Relaxed structures from a DFT study of one Au atom on free-standing monolayer 1H-TaS2 with O in place of one S of the upper face

They can include metastable forms and reference structures, such as a clean host or a free molecule. Learned potentials proposed many of the starting structures, and made any amorphous part.

A slab (AuOS31Ta16), relaxed in rev-vdW-DF2:
49
Lattice="13.3021 0 0 -6.6511 11.52 0 0 0 17" pbc="T T F"
S 6.647 11.502 6.147
S 3.33 0.041 6.276
S 6.642 0.034 6.297
S 9.971 0.045 6.285
S 1.668 2.869 6.346
S 4.994 2.877 6.338
S 11.628 2.868 6.333
S -0.002 5.778 6.303
S 3.33 5.769 6.337
S 6.652 5.752 6.321
S 9.957 5.772 6.328
S -1.667 8.642 6.324
S 1.66 8.638 6.316
S 8.306 2.883 6.356
S 5.005 8.636 6.409
S 8.295 8.629 6.386
Ta 1.628 0.862 7.844
Ta 11.692 0.879 7.842
Ta 8.301 0.938 7.896
Ta 4.985 0.952 7.894
Ta 3.367 3.845 7.904
Ta -0.008 3.862 7.872
Ta 6.63 3.874 7.923
Ta 9.961 3.858 7.901
Ta -1.669 6.709 7.879
Ta 1.663 6.717 7.882
Ta 5.021 6.654 7.92
Ta 8.284 6.679 7.917
Ta -3.32 9.678 7.864
Ta 0.005 9.668 7.865
Ta 3.287 9.678 7.866
Ta 6.673 9.691 7.879
O -0.012 0.102 8.844
S 1.628 2.832 9.408
S 11.663 2.832 9.417
S 4.875 8.643 9.43
S -1.65 8.655 9.413
S 1.643 8.654 9.425
S 3.286 0.029 9.464
S 6.64 0.007 9.475
S 10.016 0.037 9.457
S 4.978 2.859 9.477
S 8.323 2.867 9.458
S -3.31 5.764 9.473
S -0.004 5.771 9.451
S 3.297 5.762 9.471
S 6.654 5.757 9.525
S -4.866 8.628 9.453
Au 6.65 9.431 10.853

A slab (AuOS31Ta16), relaxed in rev-vdW-DF2:
49
Lattice="13.3021 0 0 -6.6511 11.52 0 0 0 17" pbc="T T F"
S 0.017 0.015 6.146
S 6.634 0.013 6.327
S 9.986 0.018 6.33
S 5 2.886 6.321
S 11.602 2.866 6.284
S 0.005 5.766 6.314
S 3.324 5.754 6.336
S 6.661 5.76 6.337
S 9.946 5.755 6.298
S -1.663 8.646 6.325
S 1.652 8.634 6.301
S 5.005 8.643 6.346
S 8.286 8.619 6.277
S 3.329 0.025 6.384
S 1.678 2.871 6.409
S 8.311 2.888 6.358
Ta 11.738 0.957 7.839
Ta 6.722 9.684 7.844
Ta 1.598 0.898 7.878
Ta 5.011 1.008 7.916
Ta 8.297 0.962 7.9
Ta -0.084 3.838 7.866
Ta 3.403 3.849 7.919
Ta 6.614 3.845 7.923
Ta 9.996 3.864 7.895
Ta -1.711 6.682 7.864
Ta 1.669 6.725 7.881
Ta 5.008 6.684 7.904
Ta 8.321 6.729 7.894
Ta -3.386 9.561 7.864
Ta 0.015 9.613 7.878
Ta 3.305 9.599 7.871
O 6.564 11.483 8.843
S 10.036 0.006 9.416
S 1.608 2.979 9.428
S -0.017 5.773 9.426
S -1.665 8.625 9.411
S 5.018 8.697 9.407
S 11.633 2.829 9.457
S 4.996 2.88 9.524
S 8.333 2.881 9.455
S 3.313 5.787 9.47
S 6.668 5.783 9.478
S 9.969 5.769 9.473
S 1.657 8.64 9.451
S 8.274 8.663 9.463
S -3.25 11.424 9.454
S 0.008 11.508 9.471
Au 1.815 1.053 10.854

A slab (AuOS31Ta16), relaxed in rev-vdW-DF2:
49
Lattice="13.3021 0 0 -6.6511 11.52 0 0 0 17" pbc="T T F"
S 13.265 0.02 6.124
S 6.613 0.035 6.319
S 9.935 0.054 6.336
S 1.647 2.89 6.325
S 11.567 2.893 6.32
S -0.044 5.788 6.338
S 3.298 5.77 6.319
S 9.924 5.77 6.317
S 1.612 8.665 6.326
S 4.976 8.654 6.326
S 3.285 0.033 6.419
S 4.945 2.896 6.367
S 8.284 2.899 6.36
S 6.616 5.786 6.38
S -1.702 8.666 6.397
S 8.266 8.66 6.403
Ta 11.701 0.943 7.846
Ta 1.487 0.952 7.868
Ta 5.013 0.975 7.932
Ta 8.25 0.969 7.917
Ta -0.05 3.822 7.861
Ta 6.631 3.836 7.931
Ta 3.28 3.875 7.91
Ta 9.943 3.882 7.916
Ta -1.744 6.699 7.903
Ta 1.657 6.736 7.883
Ta 4.921 6.748 7.911
Ta 8.323 6.71 7.929
Ta -3.361 9.61 7.932
Ta 3.3 9.631 7.865
Ta -0.013 9.675 7.906
Ta 6.588 9.755 7.862
O 13.25 0.02 8.894
S 10.004 0.033 9.426
S 11.617 2.845 9.438
S 1.595 2.868 9.442
S -0.024 5.752 9.425
S 1.653 8.664 9.441
S 4.971 8.712 9.439
S 6.63 0.016 9.525
S 3.225 0.146 9.462
S 4.937 2.911 9.483
S 8.298 2.892 9.486
S 3.279 5.781 9.485
S 6.601 5.786 9.468
S 9.949 5.764 9.521
S -1.572 8.588 9.482
S 8.131 8.652 9.472
Au -3.332 9.609 10.876

A slab (AuOS31Ta16), relaxed in rev-vdW-DF2:
49
Lattice="13.3021 0 0 -6.6511 11.52 0 0 0 17" pbc="T T F"
Au 1.706 0.983 6.16
S 6.504 11.439 7.381
S 11.588 2.882 7.608
S 1.686 3 7.638
S 9.953 5.751 7.639
S 8.287 8.6 7.607
S -3.211 11.484 7.641
S 6.665 0.009 7.668
S 9.958 0.026 7.684
S 5.007 2.896 7.657
S 8.317 2.889 7.7
S 0 5.787 7.662
S 3.34 5.77 7.67
S 6.656 5.761 7.704
S -1.643 8.632 7.66
S 1.66 8.645 7.652
S 5 8.617 7.68
Ta 1.569 0.908 9.115
Ta 5.025 1.005 9.236
Ta 11.735 0.969 9.164
Ta -0.065 3.815 9.175
Ta 3.375 3.848 9.238
Ta 10 3.868 9.24
Ta -1.716 6.693 9.215
Ta 1.688 6.73 9.224
Ta 8.346 6.729 9.241
Ta -3.382 9.553 9.177
Ta 0.015 9.613 9.224
Ta 3.33 9.599 9.22
Ta 6.707 9.68 9.163
Ta 8.287 0.977 9.262
Ta 6.633 3.824 9.272
Ta 4.989 6.7 9.262
O 6.637 11.515 10.108
S 3.249 0.01 10.68
S 1.63 2.812 10.685
S 0.001 5.746 10.749
S 10.054 0.018 10.757
S 11.649 2.825 10.781
S 4.975 2.877 10.84
S 8.34 2.89 10.816
S -3.328 5.762 10.826
S 3.305 5.756 10.816
S 6.668 5.78 10.813
S 1.661 8.646 10.793
S -1.678 8.652 10.753
S 5.04 8.705 10.761
S 8.268 8.681 10.784
S -0.017 11.507 10.817

A slab (AuOS31Ta16), relaxed in rev-vdW-DF2:
49
Lattice="13.3021 0 0 -6.6511 11.52 0 0 0 17" pbc="T T F"
Au 13.282 0.013 5.743
S 13.294 0.004 7.964
S 3.33 0.011 8.077
S 6.645 0.01 8.142
S 9.961 0.005 8.051
S 1.679 2.886 8.062
S 4.994 2.888 8.098
S 8.292 2.892 8.111
S 11.627 2.889 8.051
S 6.646 5.75 8.098
S -0.001 5.755 8.07
S 3.328 5.758 8.122
S 9.964 5.759 8.142
S -1.676 8.646 8.089
S 1.666 8.642 8.07
S 4.99 8.622 8.062
S 8.305 8.63 8.077
Ta 1.669 0.987 9.615
Ta 11.604 0.979 9.584
Ta 0.001 3.829 9.631
Ta -3.345 9.611 9.643
Ta 3.335 9.604 9.631
Ta 6.63 9.58 9.615
Ta 4.951 0.995 9.676
Ta 8.37 0.974 9.671
Ta 3.33 3.814 9.67
Ta 6.642 3.845 9.686
Ta 9.992 3.783 9.671
Ta -1.617 6.725 9.659
Ta 1.633 6.736 9.655
Ta 5.013 6.727 9.67
Ta 8.264 6.733 9.676
Ta 0.017 9.557 9.659
O -6.624 11.504 10.412
S -1.619 2.828 11.205
S 1.635 2.844 11.211
S 8.308 2.883 11.243
S 0.003 5.735 11.224
S -3.326 5.761 11.198
S 3.315 5.765 11.208
S 1.686 8.648 11.224
S -5.015 8.689 11.211
S -1.686 8.653 11.216
S 5.005 8.681 11.21
S -3.382 11.517 11.212
S -0.002 11.518 11.198
S 3.392 11.506 11.205
S 4.979 2.884 11.257
S 6.642 5.764 11.257

A slab (AuOS31Ta16), relaxed in rev-vdW-DF2:
49
Lattice="13.3021 0 0 -6.6511 11.52 0 0 0 17" pbc="T T F"
Au 9.963 0.054 5.883
S 0.002 0.008 7.731
S 6.632 0.001 7.948
S 1.696 2.885 7.903
S 4.971 2.893 7.945
S 11.617 2.878 7.924
S 3.336 5.737 7.926
S 9.964 5.734 7.935
S 1.648 8.64 7.927
S 5.012 8.626 7.916
S 8.288 8.639 7.911
S -1.649 8.65 7.918
S 3.326 0.018 7.962
S 8.306 2.889 7.969
S 0 5.757 7.961
S 6.648 5.755 8.002
S 9.972 0.017 8.121
Ta 6.655 9.692 9.443
Ta 1.573 0.974 9.452
Ta 5.006 1.002 9.525
Ta 11.844 0.986 9.492
Ta 0.022 3.775 9.474
Ta 3.313 3.844 9.518
Ta 6.618 3.787 9.546
Ta 9.982 3.841 9.529
Ta -1.698 6.734 9.49
Ta 1.72 6.724 9.498
Ta 4.927 6.74 9.525
Ta 8.347 6.75 9.513
Ta 3.341 9.46 9.513
Ta -3.335 9.566 9.479
Ta -0.005 9.594 9.511
Ta 8.178 1.019 9.561
O -6.624 11.48 10.466
S 10.027 0.007 10.917
S -0.008 5.744 11.013
S 8.27 8.697 11.048
S -3.398 11.513 11.015
S 1.652 2.837 11.065
S -1.649 2.856 11.072
S 4.947 2.886 11.115
S 8.326 2.908 11.117
S 3.314 5.743 11.101
S -3.323 5.76 11.084
S 6.655 5.78 11.054
S -1.675 8.643 11.064
S 1.642 8.633 11.081
S 5.06 8.685 11.071
S -0.044 11.489 11.112

A slab (AuOS31Ta16), relaxed in rev-vdW-DF2:
49
Lattice="13.3021 0 0 -6.6511 11.52 0 0 0 17" pbc="T T F"
S -3.227 11.484 6.619
S 5.058 2.923 6.667
S 1.68 3.032 6.665
S -0.016 5.766 6.747
S 6.693 5.792 6.73
S -1.655 8.638 6.732
S 6.716 0 6.758
S 11.663 2.807 6.838
S 8.357 2.893 6.755
S -3.325 5.774 6.771
S 3.326 5.799 6.753
S 1.682 8.649 6.773
S 4.989 8.665 6.828
S 8.277 8.682 6.772
S 3.404 11.519 6.885
S 0.054 0.032 6.962
Ta 1.928 1.138 8.053
Ta 5.014 1.033 8.242
Ta 8.325 1.017 8.349
Ta 3.428 3.825 8.269
Ta -0.022 3.897 8.328
Ta 6.655 3.871 8.289
Ta 9.986 3.856 8.338
Ta -1.653 6.734 8.325
Ta 1.633 6.706 8.328
Ta 5.017 6.66 8.318
Ta 8.308 6.734 8.328
Ta -3.311 9.602 8.279
Ta -0.014 9.579 8.316
Ta 6.632 9.529 8.439
Ta 3.275 9.564 8.398
Ta 11.62 0.971 8.546
O 6.032 11.051 9.642
S 3.355 0.021 9.783
S 6.629 0.016 9.842
S 5.036 2.89 9.86
S 8.308 2.923 9.895
S 1.703 3.039 9.934
S 3.326 5.746 9.859
S -3.33 5.793 9.886
S -0.025 5.78 9.91
S 6.679 5.76 9.896
S 4.919 8.529 9.934
S 1.612 8.619 9.922
S -4.962 8.68 9.926
S -1.689 8.661 9.879
S -1.685 2.955 9.975
S 3.227 11.494 9.976
Au 0.627 0.998 10.381

A slab (AuOS31Ta16), relaxed in rev-vdW-DF2:
49
Lattice="13.3021 0 0 -6.6511 11.52 0 0 0 17" pbc="T T F"
Au 1.066 0.927 6.36
S 5.962 11.059 6.646
S -1.638 2.882 7.295
S 4.884 8.488 7.314
S -4.968 8.686 7.3
S 3.144 11.516 7.31
S 3.424 0.037 7.427
S 6.618 0.022 7.433
S 5.03 2.904 7.414
S 8.305 2.906 7.413
S 1.753 3.02 7.411
S 3.328 5.748 7.438
S -3.334 5.775 7.39
S 0.001 5.777 7.372
S 6.657 5.757 7.397
S -1.664 8.648 7.384
S 1.61 8.622 7.376
Ta 11.622 0.842 8.702
Ta 6.547 9.626 8.718
Ta 10 3.815 8.93
Ta -0.016 3.851 8.922
Ta -1.65 6.722 8.94
Ta 8.279 6.745 8.926
Ta -3.337 9.622 8.927
Ta 3.314 9.595 8.871
Ta 5.036 1.041 9.027
Ta 8.293 0.994 8.98
Ta 1.789 1.064 9.015
Ta 3.443 3.87 9.029
Ta 6.634 3.855 9.015
Ta 1.651 6.72 8.969
Ta 5.009 6.687 8.989
Ta -0.009 9.605 8.968
O 0.125 0.057 9.401
S 10.081 0.021 10.404
S 11.702 2.739 10.393
S 5.037 8.719 10.419
S 8.224 8.775 10.4
S 3.328 0.016 10.548
S 1.673 2.918 10.533
S 8.371 2.909 10.537
S -0.014 5.745 10.518
S -3.336 5.776 10.477
S -1.691 8.647 10.51
S 1.685 8.667 10.501
S 5.041 2.912 10.64
S 3.319 5.804 10.564
S 6.699 5.81 10.555
S 0.019 11.514 10.56

A slab (AuOS31Ta16), relaxed in rev-vdW-DF2:
49
Lattice="13.3021 0 0 -6.6511 11.52 0 0 0 17" pbc="T T F"
S 5.059 2.915 6.645
S 1.679 2.982 6.607
S -3.193 11.47 6.633
S 11.649 2.837 6.74
S 8.357 2.905 6.7
S -3.316 5.761 6.727
S -0.002 5.774 6.706
S 3.351 5.815 6.734
S 6.68 5.802 6.726
S -1.662 8.63 6.706
S 1.675 8.657 6.743
S 0.033 11.504 6.719
S 8.252 8.702 6.795
S 3.342 11.507 6.804
S 0.048 0.035 6.915
S 5.029 8.708 6.853
Ta 1.937 1.079 8.036
Ta 5.027 1.036 8.244
Ta 3.411 3.817 8.218
Ta 8.268 1.021 8.287
Ta 6.676 3.84 8.261
Ta 9.978 3.847 8.296
Ta 0.003 3.854 8.252
Ta -1.656 6.727 8.29
Ta 1.645 6.721 8.29
Ta 5.041 6.693 8.323
Ta 8.347 6.73 8.301
Ta -3.293 9.548 8.288
Ta -0.039 9.576 8.296
Ta 11.569 0.992 8.404
Ta 3.271 9.564 8.367
Ta 6.656 9.593 8.508
O 5.943 11.234 9.592
S 6.643 0.009 9.833
S 1.686 2.893 9.755
S 5.024 2.912 9.832
S -0.004 5.736 9.846
S 3.32 5.735 9.818
S -1.627 2.892 9.894
S 8.327 2.91 9.864
S -3.302 5.749 9.861
S 6.688 5.746 9.865
S -4.942 8.593 9.942
S -1.661 8.614 9.881
S 1.614 8.617 9.894
S 4.922 8.575 9.946
S -3.175 11.467 9.892
S 3.194 11.517 9.895
Au 1.174 0.057 10.393

A slab (AuOS31Ta16), relaxed in rev-vdW-DF2:
49
Lattice="13.3021 0 0 -6.6511 11.52 0 0 0 17" pbc="T T F"
Au 6.939 10.132 6.362
S -0.061 0.824 6.639
S -1.737 3.044 7.31
S 1.753 3.036 7.297
S -3.333 11.485 7.287
S 3.349 11.48 7.298
S 5.013 2.879 7.394
S 8.303 2.875 7.399
S 6.66 5.71 7.41
S 0.009 5.812 7.372
S 3.362 5.777 7.435
S 9.972 5.757 7.437
S 4.971 8.539 7.429
S 8.391 8.48 7.406
S -1.641 8.631 7.375
S 1.678 8.634 7.375
S 0.006 11.515 7.393
Ta 1.583 1.03 8.691
Ta 11.711 1.032 8.712
Ta 4.954 0.973 8.919
Ta 8.361 0.976 8.927
Ta 0.014 3.848 8.865
Ta -3.313 9.602 8.921
Ta 0.019 9.58 8.939
Ta 3.35 9.6 8.925
Ta 3.365 3.834 8.973
Ta 6.656 3.841 9.011
Ta 9.946 3.824 8.987
Ta 5.054 6.629 9.025
Ta 8.297 6.602 9.026
Ta -1.643 6.732 8.969
Ta 1.675 6.725 8.965
Ta 6.69 9.439 9.015
O 6.645 11.384 9.393
S 3.17 0.009 10.386
S 10.135 0.012 10.398
S -1.608 2.791 10.412
S 1.633 2.775 10.401
S 6.65 -0.001 10.467
S 4.981 2.818 10.541
S 8.326 2.814 10.549
S 0.012 5.721 10.498
S -4.962 8.602 10.536
S 5 8.63 10.541
S -1.665 8.659 10.513
S 1.692 8.658 10.515
S -3.283 5.734 10.562
S 3.309 5.744 10.551
S 6.659 5.695 10.637

A slab (AuOS31Ta16), relaxed in rev-vdW-DF2:
49
Lattice="13.3021 0 0 -6.6511 11.52 0 0 0 17" pbc="T T F"
Au -3.331 9.607 6.205
S 13.286 0.01 7.39
S 6.663 0.024 7.591
S 9.969 0.027 7.622
S 3.323 0.154 7.604
S 1.67 2.893 7.619
S 11.612 2.874 7.619
S 0.008 5.748 7.627
S 9.962 5.737 7.592
S 3.335 5.754 7.62
S -1.546 8.573 7.594
S 1.676 8.64 7.624
S 4.981 8.629 7.619
S 8.18 8.565 7.6
S 4.992 2.9 7.666
S 8.315 2.88 7.656
S 6.636 5.747 7.669
Ta 1.527 0.923 9.129
Ta 11.727 0.912 9.132
Ta -3.332 9.602 9.124
Ta 6.618 9.735 9.127
Ta 5.046 0.949 9.201
Ta 8.296 0.945 9.207
Ta -0.014 3.814 9.172
Ta 6.674 3.824 9.238
Ta 3.311 3.86 9.212
Ta 9.983 3.862 9.207
Ta -1.704 6.675 9.172
Ta 1.688 6.709 9.185
Ta 4.961 6.725 9.213
Ta 8.355 6.681 9.201
Ta 3.338 9.621 9.172
Ta 0.02 9.658 9.172
O 13.296 0.002 10.157
S 3.262 0.004 10.659
S 10.038 0.018 10.728
S 1.642 2.819 10.732
S 11.654 2.819 10.731
S -0.004 5.757 10.727
S -1.678 8.649 10.67
S 1.662 8.646 10.73
S 5.032 8.691 10.731
S 8.278 8.695 10.661
S 4.965 2.869 10.771
S 8.34 2.866 10.78
S -3.318 5.76 10.794
S 3.316 5.764 10.787
S 6.649 5.785 10.769
S 0.004 11.513 10.795

A slab (AuOS31Ta16), relaxed in rev-vdW-DF2:
49
Lattice="13.3021 0 0 -6.6511 11.52 0 0 0 17" pbc="T T F"
S 0.002 0.02 5.793
S 3.342 0.035 5.977
S 6.633 0.026 5.999
S 9.979 0.046 5.979
S 1.672 2.878 6.042
S 4.988 2.866 6.017
S 11.626 2.873 5.991
S 3.304 5.745 6.008
S 6.676 5.746 6.017
S 0.007 5.766 5.995
S 9.96 5.762 6.01
S -1.665 8.641 6.035
S 1.644 8.623 5.986
S 8.313 8.617 5.979
S 8.317 2.887 6.076
S 5.004 8.634 6.164
Ta 1.618 0.874 7.524
Ta 11.722 0.92 7.504
Ta -3.373 9.654 7.542
Ta 3.208 9.682 7.549
Ta 6.78 9.754 7.522
Ta 8.299 0.903 7.591
Ta 4.98 0.955 7.588
Ta 3.37 3.841 7.598
Ta 6.594 3.846 7.611
Ta -0.036 3.857 7.563
Ta 10.022 3.864 7.596
Ta 4.986 6.577 7.582
Ta -1.665 6.684 7.571
Ta 1.658 6.72 7.571
Ta 8.317 6.728 7.582
Ta 0.032 9.649 7.567
O 13.276 0.033 8.531
S 5.008 8.688 8.971
S 3.279 0.018 9.136
S 10.044 0.026 9.13
S 1.627 2.824 9.092
S 11.668 2.808 9.127
S 8.328 2.873 9.126
S 0.007 5.761 9.144
S 1.654 8.641 9.144
S -5.014 8.684 9.134
S -1.68 8.655 9.087
S 6.629 0.005 9.169
S 4.974 2.85 9.184
S -3.336 5.779 9.161
S 3.297 5.758 9.168
S 6.668 5.767 9.175
Au 5.04 8.729 11.207

A slab (AuOS31Ta16), relaxed in rev-vdW-DF2:
49
Lattice="13.3021 0 0 -6.6511 11.52 0 0 0 17" pbc="T T F"
S 13.283 0.012 6.137
S 3.311 0.02 6.33
S 6.658 0.009 6.328
S 1.694 2.868 6.275
S 4.983 2.89 6.349
S 8.3 2.888 6.324
S 3.346 5.749 6.297
S -0.009 5.764 6.313
S 6.64 5.761 6.347
S 9.973 5.751 6.328
S -1.66 8.639 6.292
S 1.655 8.647 6.314
S 5.014 8.62 6.275
S 8.29 8.643 6.332
S 9.973 0.024 6.391
S 11.618 2.871 6.393
Ta 1.56 0.965 7.833
Ta 6.594 9.687 7.833
Ta 11.722 0.911 7.871
Ta 5.006 0.97 7.897
Ta 8.278 1.005 7.915
Ta 0.076 3.828 7.859
Ta 6.682 3.825 7.921
Ta 3.303 3.859 7.891
Ta 9.919 3.85 7.915
Ta -1.67 6.733 7.875
Ta 1.704 6.696 7.861
Ta 4.963 6.731 7.891
Ta 8.314 6.698 7.897
Ta 3.376 9.543 7.859
Ta -3.305 9.59 7.866
Ta -0.015 9.602 7.875
O -6.574 11.477 8.842
S 3.256 0.005 9.407
S -1.614 2.977 9.432
S 0.01 5.769 9.416
S 1.661 8.627 9.415
S 8.276 8.699 9.406
S 3.265 11.43 9.433
S 1.662 2.831 9.455
S 4.959 2.883 9.458
S 8.305 2.885 9.516
S -3.32 5.785 9.468
S 3.323 5.763 9.468
S 6.634 5.785 9.46
S -1.666 8.643 9.451
S 5.03 8.666 9.455
S -0.018 11.504 9.467
Au 11.475 1.055 10.863

A slab (OS31Ta16), relaxed in rev-vdW-DF2:
48
Lattice="13.3021 0 0 -6.6511 11.52 0 0 0 17" pbc="T T F"
S -6.651 11.518 6.814
S 6.649 0.006 7.03
S 1.691 2.878 7.004
S 11.61 2.878 7.019
S 3.338 5.747 7.013
S 9.964 5.75 7.022
S -0.005 5.762 7.039
S -1.66 8.647 7.009
S 1.653 8.649 7.019
S 5.009 8.627 7.004
S 8.289 8.637 7.017
S 3.317 0.022 7.052
S 9.975 0.022 7.052
S 4.98 2.882 7.054
S 8.314 2.885 7.053
S 6.651 5.763 7.076
Ta 11.753 0.936 8.55
Ta 6.636 9.702 8.536
Ta 1.545 0.951 8.551
Ta 5.007 0.964 8.615
Ta 8.286 0.968 8.615
Ta 0.015 3.792 8.561
Ta 6.645 3.821 8.631
Ta 3.314 3.857 8.608
Ta 9.976 3.853 8.609
Ta -1.695 6.734 8.582
Ta 1.705 6.72 8.58
Ta 4.945 6.737 8.608
Ta 8.347 6.739 8.609
Ta -3.333 9.575 8.575
Ta -0.009 9.606 8.587
Ta 3.352 9.569 8.569
O 6.661 11.49 9.551
S 3.253 0.005 10.116
S 10.04 0.004 10.112
S 1.65 2.835 10.148
S 11.654 2.835 10.135
S -0.003 5.749 10.11
S 1.664 8.65 10.138
S 5.034 8.687 10.144
S 8.265 8.699 10.136
S 4.962 2.876 10.183
S 8.331 2.879 10.186
S -3.318 5.761 10.181
S 3.317 5.759 10.185
S 6.65 5.783 10.157
S -1.668 8.648 10.153
S -0.002 11.502 10.184
